Relaxed crystal structures

Cs2NaCrF6 (R-3m), relaxed in r2SCAN:
{"group": "R-3m", "cell": {"a": 6.229, "c": 30.229}, "sites": [["Cs", "6c", 0, 0, 0.1278], ["Cs", "6c", 0, 0, 0.2823], ["Na", "6c", 0, 0, 0.4032], ["Cr", "3a", 0, 0, 0], ["Cr", "3b", 0, 0, 0.5], ["F", "18h", 0.1419, 0.8581, 0.4618], ["F", "18h", 0.147, 0.853, 0.0361]]}

Li2CrF6 (P42/mnm), relaxed in r2SCAN:
{"group": "P4_2/mnm", "cell": {"a": 4.56, "c": 8.817}, "sites": [["Cr", "2a", 0, 0, 0], ["Li", "4e", 0, 0, 0.3345], ["F", "4f", 0.2812, 0.2812, 0], ["F", "8j", 0.3067, 0.3067, 0.3471]]}

LuCrF5 (P4/mmm), relaxed in r2SCAN:
{"group": "P4/mmm", "cell": {"a": 5.737, "c": 4.264}, "sites": [["Cr", "1a", 0, 0, 0], ["Lu", "1c", 0.5, 0.5, 0], ["F", "1d", 0.5, 0.5, 0.5], ["F", "4j", 0.2379, 0.2379, 0]]}

Ba2CrF6 (P4/mbm), relaxed in r2SCAN:
{"group": "P4/mbm", "cell": {"a": 8.978, "c": 4.452}, "sites": [["Cr", "2a", 0, 0, 0], ["Ba", "4h", 0.1616, 0.6616, 0.5], ["F", "4h", 0.3726, 0.8726, 0.5], ["F", "8i", -0.0743, 0.1992, 0]]}

Tl2CrF6 (P-3m1), relaxed in r2SCAN:
{"group": "P-3m1", "cell": {"a": 5.857, "c": 4.762}, "sites": [["Cr", "1a", 0, 0, 0], ["Tl", "2d", "1/3", "2/3", 0.6996], ["F", "6i", 0.1493, 0.8507, 0.2163]]}

Cs2NaCrF5 (P4/mmm), relaxed in r2SCAN:
{"group": "P4/mmm", "cell": {"a": 6.15, "c": 4.472}, "sites": [["Cr", "1a", 0, 0, 0], ["Na", "1c", 0.5, 0.5, 0], ["Cs", "2e", 0, 0.5, 0.5], ["F", "1d", 0.5, 0.5, 0.5], ["F", "4j", 0.2212, 0.2212, 0]]}
